Relaxed structures from a DFT study of CH2CH adsorbed on Ir(111) precovered with 3.9 CH3C per nm²

They can include metastable forms and reference structures, such as a clean host or a free molecule. Learned potentials proposed many of the starting structures, and made any amorphous part.

A slab (C10H15Ir96), relaxed in rev-vdW-DF2 with the first 64 atoms held:
121
Lattice="10.9144 0 0 -5.4572 9.4522 0 0 0 27.5" pbc="T T F"
Ir 1.364 0.788 6
Ir 4.093 0.788 6
Ir 6.822 0.788 6
Ir 9.55 0.788 6
Ir 0 3.151 6
Ir 2.729 3.151 6
Ir 5.457 3.151 6
Ir 8.186 3.151 6
Ir -1.364 5.514 6
Ir 1.364 5.514 6
Ir 4.093 5.514 6
Ir 6.822 5.514 6
Ir -2.729 7.877 6
Ir 0 7.877 6
Ir 2.729 7.877 6
Ir 5.457 7.877 6
Ir 0 0 8.228
Ir 2.729 0 8.228
Ir 5.457 0 8.228
Ir 8.186 0 8.228
Ir -1.364 2.363 8.228
Ir 1.364 2.363 8.228
Ir 4.093 2.363 8.228
Ir 6.822 2.363 8.228
Ir -2.729 4.726 8.228
Ir 0 4.726 8.228
Ir 2.729 4.726 8.228
Ir 5.457 4.726 8.228
Ir -4.093 7.089 8.228
Ir -1.364 7.089 8.228
Ir 1.364 7.089 8.228
Ir 4.093 7.089 8.228
Ir 0 1.575 10.456
Ir 2.729 1.575 10.456
Ir 5.457 1.575 10.456
Ir 8.186 1.575 10.456
Ir -1.364 3.938 10.456
Ir 1.364 3.938 10.456
Ir 4.093 3.938 10.456
Ir 6.822 3.938 10.456
Ir -2.729 6.301 10.456
Ir 0 6.301 10.456
Ir 2.729 6.301 10.456
Ir 5.457 6.301 10.456
Ir -4.093 8.665 10.456
Ir -1.364 8.665 10.456
Ir 1.364 8.665 10.456
Ir 4.093 8.665 10.456
Ir 1.364 0.788 12.684
Ir 4.093 0.788 12.684
Ir 6.822 0.788 12.684
Ir 9.55 0.788 12.684
Ir 0 3.151 12.684
Ir 2.729 3.151 12.684
Ir 5.457 3.151 12.684
Ir 8.186 3.151 12.684
Ir -1.364 5.514 12.684
Ir 1.364 5.514 12.684
Ir 4.093 5.514 12.684
Ir 6.822 5.514 12.684
Ir -2.729 7.877 12.684
Ir 0 7.877 12.684
Ir 2.729 7.877 12.684
Ir 5.457 7.877 12.684
Ir -0.003 0.008 14.875
Ir 2.733 0.003 14.876
Ir 5.463 -0.001 14.92
Ir 4.119 2.348 14.933
Ir -1.365 2.364 14.88
Ir 1.362 2.359 14.89
Ir 6.825 2.358 14.92
Ir 0.013 4.719 14.926
Ir 2.731 4.73 14.89
Ir 5.457 4.721 14.876
Ir 8.178 4.716 14.883
Ir -4.071 7.077 14.914
Ir -1.36 7.101 14.883
Ir 1.363 7.089 14.88
Ir 4.084 7.088 14.875
Ir 2.733 9.449 14.93
Ir 0.005 1.571 17.143
Ir 5.477 1.564 17.149
Ir 1.417 3.908 17.07
Ir -2.664 6.264 17.068
Ir 2.735 6.299 17.143
Ir 4.172 8.619 17.061
Ir 2.713 1.609 17.174
Ir 4.056 3.934 17.174
Ir -1.375 3.959 17.169
Ir 6.827 3.963 17.154
Ir -0.024 6.3 17.169
Ir 5.454 6.34 17.154
Ir -4.129 8.648 17.154
Ir -1.383 8.648 17.154
Ir 8.178 1.548 17.259
Ir 1.384 8.685 17.259
C -1.287 2.396 18.447
C 5.454 4.747 18.407
C 1.374 7.005 18.447
C -2.749 9.444 18.407
C 7.276 0.525 18.838
C 6.03 1.245 19.183
H 7.944 0.14 19.625
H 5.287 0.627 19.709
H 6.193 2.197 19.709
C -1.193 2.441 19.933
C 5.433 4.843 19.898
C 1.382 6.901 19.933
C -2.842 9.415 19.898
H 1.634 0.345 20.221
H -0.296 3.004 20.239
H 4.611 5.502 20.221
H 1.343 5.843 20.238
H 6.384 5.26 20.268
H -2.729 8.382 20.268
H 3.394 0.592 20.359
H 9.793 1.421 20.35
H 8.835 2.935 20.365
H 5.276 3.854 20.359
H 2.301 7.349 20.351
H 0.511 7.422 20.365

A slab (C10H15Ir96), relaxed in rev-vdW-DF2 with the first 64 atoms held:
121
Lattice="10.9144 0 0 -5.4572 9.4522 0 0 0 27.5" pbc="T T F"
Ir 1.364 0.788 6
Ir 4.093 0.788 6
Ir 6.822 0.788 6
Ir 9.55 0.788 6
Ir 0 3.151 6
Ir 2.729 3.151 6
Ir 5.457 3.151 6
Ir 8.186 3.151 6
Ir -1.364 5.514 6
Ir 1.364 5.514 6
Ir 4.093 5.514 6
Ir 6.822 5.514 6
Ir -2.729 7.877 6
Ir 0 7.877 6
Ir 2.729 7.877 6
Ir 5.457 7.877 6
Ir 0 0 8.228
Ir 2.729 0 8.228
Ir 5.457 0 8.228
Ir 8.186 0 8.228
Ir -1.364 2.363 8.228
Ir 1.364 2.363 8.228
Ir 4.093 2.363 8.228
Ir 6.822 2.363 8.228
Ir -2.729 4.726 8.228
Ir 0 4.726 8.228
Ir 2.729 4.726 8.228
Ir 5.457 4.726 8.228
Ir -4.093 7.089 8.228
Ir -1.364 7.089 8.228
Ir 1.364 7.089 8.228
Ir 4.093 7.089 8.228
Ir 0 1.575 10.456
Ir 2.729 1.575 10.456
Ir 5.457 1.575 10.456
Ir 8.186 1.575 10.456
Ir -1.364 3.938 10.456
Ir 1.364 3.938 10.456
Ir 4.093 3.938 10.456
Ir 6.822 3.938 10.456
Ir -2.729 6.301 10.456
Ir 0 6.301 10.456
Ir 2.729 6.301 10.456
Ir 5.457 6.301 10.456
Ir -4.093 8.665 10.456
Ir -1.364 8.665 10.456
Ir 1.364 8.665 10.456
Ir 4.093 8.665 10.456
Ir 1.364 0.788 12.684
Ir 4.093 0.788 12.684
Ir 6.822 0.788 12.684
Ir 9.55 0.788 12.684
Ir 0 3.151 12.684
Ir 2.729 3.151 12.684
Ir 5.457 3.151 12.684
Ir 8.186 3.151 12.684
Ir -1.364 5.514 12.684
Ir 1.364 5.514 12.684
Ir 4.093 5.514 12.684
Ir 6.822 5.514 12.684
Ir -2.729 7.877 12.684
Ir 0 7.877 12.684
Ir 2.729 7.877 12.684
Ir 5.457 7.877 12.684
Ir 8.174 0.004 14.868
Ir -1.362 2.372 14.888
Ir 1.369 2.356 14.896
Ir 4.093 2.372 14.9
Ir 6.82 2.363 14.893
Ir -2.713 4.717 14.894
Ir 0.004 4.728 14.911
Ir 2.725 4.718 14.91
Ir 5.453 4.713 14.868
Ir -4.085 7.094 14.904
Ir -1.37 7.096 14.893
Ir 1.361 7.078 14.906
Ir 4.098 7.091 14.925
Ir -2.724 9.45 14.879
Ir 0.018 9.439 14.906
Ir -5.444 9.451 14.907
Ir -1.387 3.916 17.049
Ir 4.133 3.969 17.057
Ir 2.737 6.29 17.146
Ir 1.421 8.662 17.056
Ir 2.765 1.548 17.16
Ir 5.429 1.546 17.157
Ir 8.251 1.532 17.162
Ir -0.01 1.593 17.174
Ir 6.827 3.99 17.157
Ir -2.713 6.267 17.175
Ir 5.476 6.28 17.186
Ir -4.104 8.646 17.178
Ir -1.354 8.689 17.158
Ir 4.095 8.673 17.188
Ir 1.379 3.964 17.261
Ir 0.04 6.278 17.263
C 6.836 2.355 18.371
C -1.399 7.127 18.448
C 1.397 2.292 18.45
C 5.454 7.865 18.461
C 0.96 5.269 18.845
C 2.212 5.986 19.185
H 0.294 4.888 19.636
H 2.974 5.374 19.699
H 2.067 6.949 19.704
C 1.427 2.211 19.939
C 6.852 2.356 19.866
C -1.455 7.19 19.937
C 5.424 7.85 19.951
H 6.859 1.322 20.249
H 7.751 2.875 20.239
H 1.525 1.162 20.261
H 2.286 2.775 20.34
H 5.96 2.872 20.259
H 4.525 7.325 20.312
H -0.535 7.646 20.339
H -2.312 7.802 20.261
H 5.402 8.879 20.349
H 0.502 2.624 20.374
H -1.564 6.18 20.369
H 6.31 7.33 20.354

A slab (C10H15Ir96), relaxed in rev-vdW-DF2 with the first 64 atoms held:
121
Lattice="10.9144 0 0 -5.4572 9.4522 0 0 0 27.5" pbc="T T F"
Ir 1.364 0.788 6
Ir 4.093 0.788 6
Ir 6.822 0.788 6
Ir 9.55 0.788 6
Ir 0 3.151 6
Ir 2.729 3.151 6
Ir 5.457 3.151 6
Ir 8.186 3.151 6
Ir -1.364 5.514 6
Ir 1.364 5.514 6
Ir 4.093 5.514 6
Ir 6.822 5.514 6
Ir -2.729 7.877 6
Ir 0 7.877 6
Ir 2.729 7.877 6
Ir 5.457 7.877 6
Ir 0 0 8.228
Ir 2.729 0 8.228
Ir 5.457 0 8.228
Ir 8.186 0 8.228
Ir -1.364 2.363 8.228
Ir 1.364 2.363 8.228
Ir 4.093 2.363 8.228
Ir 6.822 2.363 8.228
Ir -2.729 4.726 8.228
Ir 0 4.726 8.228
Ir 2.729 4.726 8.228
Ir 5.457 4.726 8.228
Ir -4.093 7.089 8.228
Ir -1.364 7.089 8.228
Ir 1.364 7.089 8.228
Ir 4.093 7.089 8.228
Ir 0 1.575 10.456
Ir 2.729 1.575 10.456
Ir 5.457 1.575 10.456
Ir 8.186 1.575 10.456
Ir -1.364 3.938 10.456
Ir 1.364 3.938 10.456
Ir 4.093 3.938 10.456
Ir 6.822 3.938 10.456
Ir -2.729 6.301 10.456
Ir 0 6.301 10.456
Ir 2.729 6.301 10.456
Ir 5.457 6.301 10.456
Ir -4.093 8.665 10.456
Ir -1.364 8.665 10.456
Ir 1.364 8.665 10.456
Ir 4.093 8.665 10.456
Ir 1.364 0.788 12.684
Ir 4.093 0.788 12.684
Ir 6.822 0.788 12.684
Ir 9.55 0.788 12.684
Ir 0 3.151 12.684
Ir 2.729 3.151 12.684
Ir 5.457 3.151 12.684
Ir 8.186 3.151 12.684
Ir -1.364 5.514 12.684
Ir 1.364 5.514 12.684
Ir 4.093 5.514 12.684
Ir 6.822 5.514 12.684
Ir -2.729 7.877 12.684
Ir 0 7.877 12.684
Ir 2.729 7.877 12.684
Ir 5.457 7.877 12.684
Ir -0.002 0.001 14.88
Ir 2.736 0.004 14.892
Ir 8.189 -0.001 14.914
Ir 1.375 2.35 14.892
Ir 4.095 2.367 14.897
Ir 6.829 2.352 14.912
Ir 9.543 2.353 14.893
Ir 0.011 4.721 14.9
Ir 2.729 4.718 14.919
Ir 5.461 4.719 14.891
Ir 8.187 4.715 14.882
Ir -1.352 7.085 14.877
Ir 1.37 7.083 14.877
Ir 4.098 7.091 14.884
Ir 6.81 7.074 14.903
Ir 0.005 9.451 14.925
Ir 1.35 3.889 17.067
Ir 0.027 6.296 17.147
Ir 5.432 6.28 17.064
Ir -1.418 8.608 17.06
Ir 8.149 1.543 17.162
Ir 0.018 1.603 17.157
Ir 2.784 1.575 17.156
Ir -1.312 3.902 17.157
Ir 4.113 3.965 17.164
Ir 6.811 3.952 17.154
Ir -2.699 6.323 17.159
Ir 2.776 6.293 17.166
Ir -4.03 8.633 17.166
Ir 4.143 8.64 17.156
Ir 5.452 1.562 17.296
Ir 1.374 8.662 17.274
C -2.702 4.716 18.392
C -5.405 9.45 18.402
C 6.879 0.808 18.546
C 1.394 6.993 18.459
C 4.006 1.844 18.804
C 4.018 3.278 19.179
H 3.978 1.06 19.579
H 3.093 3.633 19.663
H 4.904 3.605 19.749
C 0.079 0.002 19.895
C -2.688 4.73 19.885
C 1.391 6.847 19.942
C 6.933 0.865 20.032
H 1.389 5.779 20.217
H 1.007 0.475 20.258
H 10.139 0.574 20.294
H 8.303 3.704 20.28
H 7.304 5.195 20.274
H -1.824 5.306 20.254
H 5.49 8.424 20.284
H 7.854 0.391 20.408
H 6.909 1.91 20.381
H 0.495 7.319 20.378
H 2.288 7.316 20.382
H 6.071 0.339 20.476

A slab (C10H15Ir96), relaxed in rev-vdW-DF2 with the first 64 atoms held:
121
Lattice="10.9144 0 0 -5.4572 9.4522 0 0 0 27.5" pbc="T T F"
Ir 1.364 0.788 6
Ir 4.093 0.788 6
Ir 6.822 0.788 6
Ir 9.55 0.788 6
Ir 0 3.151 6
Ir 2.729 3.151 6
Ir 5.457 3.151 6
Ir 8.186 3.151 6
Ir -1.364 5.514 6
Ir 1.364 5.514 6
Ir 4.093 5.514 6
Ir 6.822 5.514 6
Ir -2.729 7.877 6
Ir 0 7.877 6
Ir 2.729 7.877 6
Ir 5.457 7.877 6
Ir 0 0 8.228
Ir 2.729 0 8.228
Ir 5.457 0 8.228
Ir 8.186 0 8.228
Ir -1.364 2.363 8.228
Ir 1.364 2.363 8.228
Ir 4.093 2.363 8.228
Ir 6.822 2.363 8.228
Ir -2.729 4.726 8.228
Ir 0 4.726 8.228
Ir 2.729 4.726 8.228
Ir 5.457 4.726 8.228
Ir -4.093 7.089 8.228
Ir -1.364 7.089 8.228
Ir 1.364 7.089 8.228
Ir 4.093 7.089 8.228
Ir 0 1.575 10.456
Ir 2.729 1.575 10.456
Ir 5.457 1.575 10.456
Ir 8.186 1.575 10.456
Ir -1.364 3.938 10.456
Ir 1.364 3.938 10.456
Ir 4.093 3.938 10.456
Ir 6.822 3.938 10.456
Ir -2.729 6.301 10.456
Ir 0 6.301 10.456
Ir 2.729 6.301 10.456
Ir 5.457 6.301 10.456
Ir -4.093 8.665 10.456
Ir -1.364 8.665 10.456
Ir 1.364 8.665 10.456
Ir 4.093 8.665 10.456
Ir 1.364 0.788 12.684
Ir 4.093 0.788 12.684
Ir 6.822 0.788 12.684
Ir 9.55 0.788 12.684
Ir 0 3.151 12.684
Ir 2.729 3.151 12.684
Ir 5.457 3.151 12.684
Ir 8.186 3.151 12.684
Ir -1.364 5.514 12.684
Ir 1.364 5.514 12.684
Ir 4.093 5.514 12.684
Ir 6.822 5.514 12.684
Ir -2.729 7.877 12.684
Ir 0 7.877 12.684
Ir 2.729 7.877 12.684
Ir 5.457 7.877 12.684
Ir 0.003 0.01 14.881
Ir 5.455 0.009 14.885
Ir -1.349 2.354 14.898
Ir 1.373 2.365 14.911
Ir 4.096 2.361 14.923
Ir 6.814 2.358 14.887
Ir -2.725 4.724 14.893
Ir -0.006 4.729 14.911
Ir 2.727 4.715 14.914
Ir 5.46 4.724 14.895
Ir -4.074 7.075 14.903
Ir -1.358 7.086 14.898
Ir 1.377 7.077 14.898
Ir 4.082 7.074 14.885
Ir -2.728 9.446 14.893
Ir 2.728 9.448 14.889
Ir -0.018 1.541 17.048
Ir 5.504 1.547 17.061
Ir -2.699 6.277 17.052
Ir 2.723 6.316 17.058
Ir 8.199 1.609 17.17
Ir -1.346 3.916 17.178
Ir 6.868 3.908 17.168
Ir 0.014 6.339 17.158
Ir 5.467 6.32 17.159
Ir -4.108 8.636 17.162
Ir -1.331 8.648 17.167
Ir 1.343 8.638 17.165
Ir 4.15 8.623 17.171
Ir 2.736 1.578 17.273
Ir 1.354 3.924 17.295
Ir 4.081 3.921 17.259
C 5.542 4.758 18.442
C 2.747 9.439 18.391
C -2.72 9.353 18.452
C 2.741 3.145 18.583
C -0.096 4.214 18.804
C -0.068 5.651 19.171
H -0.125 3.44 19.588
H -0.978 6.017 19.675
H 0.832 5.969 19.726
C 5.677 4.835 19.927
C -2.713 9.198 19.936
C 2.745 9.433 19.885
C 2.721 3.163 20.068
H 6.602 5.371 20.192
H -2.709 8.128 20.204
H 7.292 0.471 20.27
H 9.083 0.521 20.272
H 2.775 8.398 20.264
H 1.847 0.207 20.381
H 3.641 0.216 20.374
H 5.726 3.825 20.367
H 2.68 4.199 20.444
H 4.824 5.375 20.369
H 1.839 2.627 20.454
H 3.622 2.681 20.48

A slab (C8H12Ir96), relaxed in rev-vdW-DF2 with the first 64 atoms held:
116
Lattice="10.9144 0 0 -5.4572 9.4522 0 0 0 27.5" pbc="T T F"
Ir 1.364 0.788 6
Ir 4.093 0.788 6
Ir 6.822 0.788 6
Ir 9.55 0.788 6
Ir 0 3.151 6
Ir 2.729 3.151 6
Ir 5.457 3.151 6
Ir 8.186 3.151 6
Ir -1.364 5.514 6
Ir 1.364 5.514 6
Ir 4.093 5.514 6
Ir 6.822 5.514 6
Ir -2.729 7.877 6
Ir 0 7.877 6
Ir 2.729 7.877 6
Ir 5.457 7.877 6
Ir 0 0 8.228
Ir 2.729 0 8.228
Ir 5.457 0 8.228
Ir 8.186 0 8.228
Ir -1.364 2.363 8.228
Ir 1.364 2.363 8.228
Ir 4.093 2.363 8.228
Ir 6.822 2.363 8.228
Ir -2.729 4.726 8.228
Ir 0 4.726 8.228
Ir 2.729 4.726 8.228
Ir 5.457 4.726 8.228
Ir -4.093 7.089 8.228
Ir -1.364 7.089 8.228
Ir 1.364 7.089 8.228
Ir 4.093 7.089 8.228
Ir 0 1.575 10.456
Ir 2.729 1.575 10.456
Ir 5.457 1.575 10.456
Ir 8.186 1.575 10.456
Ir -1.364 3.938 10.456
Ir 1.364 3.938 10.456
Ir 4.093 3.938 10.456
Ir 6.822 3.938 10.456
Ir -2.729 6.301 10.456
Ir 0 6.301 10.456
Ir 2.729 6.301 10.456
Ir 5.457 6.301 10.456
Ir -4.093 8.665 10.456
Ir -1.364 8.665 10.456
Ir 1.364 8.665 10.456
Ir 4.093 8.665 10.456
Ir 1.364 0.788 12.684
Ir 4.093 0.788 12.684
Ir 6.822 0.788 12.684
Ir 9.55 0.788 12.684
Ir 0 3.151 12.684
Ir 2.729 3.151 12.684
Ir 5.457 3.151 12.684
Ir 8.186 3.151 12.684
Ir -1.364 5.514 12.684
Ir 1.364 5.514 12.684
Ir 4.093 5.514 12.684
Ir 6.822 5.514 12.684
Ir -2.729 7.877 12.684
Ir 0 7.877 12.684
Ir 2.729 7.877 12.684
Ir 5.457 7.877 12.684
Ir 10.91 0 14.884
Ir 1.363 2.351 14.895
Ir 4.091 2.37 14.873
Ir 6.839 2.357 14.91
Ir 9.543 2.359 14.886
Ir -2.721 4.72 14.886
Ir 0.006 4.727 14.905
Ir 2.724 4.728 14.913
Ir 5.466 4.73 14.887
Ir -1.349 7.085 14.891
Ir 1.367 7.086 14.874
Ir 4.097 7.095 14.889
Ir 6.813 7.079 14.903
Ir -2.726 9.449 14.887
Ir 0.008 9.448 14.917
Ir 2.737 9.45 14.918
Ir 2.79 1.581 17.067
Ir 1.374 3.881 17.079
Ir 4.122 3.914 17.084
Ir 0.03 6.301 17.146
Ir 5.431 6.272 17.067
Ir -1.425 8.65 17.08
Ir 8.168 1.544 17.177
Ir 0.01 1.607 17.165
Ir 5.456 1.57 17.192
Ir -1.31 3.908 17.159
Ir 6.797 3.948 17.171
Ir -2.7 6.331 17.159
Ir 2.781 6.278 17.168
Ir -4.033 8.642 17.17
Ir 4.142 8.638 17.157
Ir 1.377 8.666 17.263
C 0.046 -0.001 18.408
C -2.703 4.723 18.393
C 6.809 0.842 18.504
C 1.399 7.003 18.453
C -2.675 4.737 19.886
C 1.399 6.873 19.938
C -5.403 9.451 19.9
C 6.771 0.937 19.99
H -1.803 5.309 20.245
H 1.406 5.809 20.225
H 0.961 0.499 20.279
H 10.088 0.536 20.288
H 6.725 1.992 20.305
H 8.315 3.71 20.28
H 7.324 5.204 20.284
H 5.495 8.417 20.283
H 5.878 0.426 20.386
H 7.666 0.473 20.438
H 0.502 7.348 20.37
H 2.294 7.353 20.369
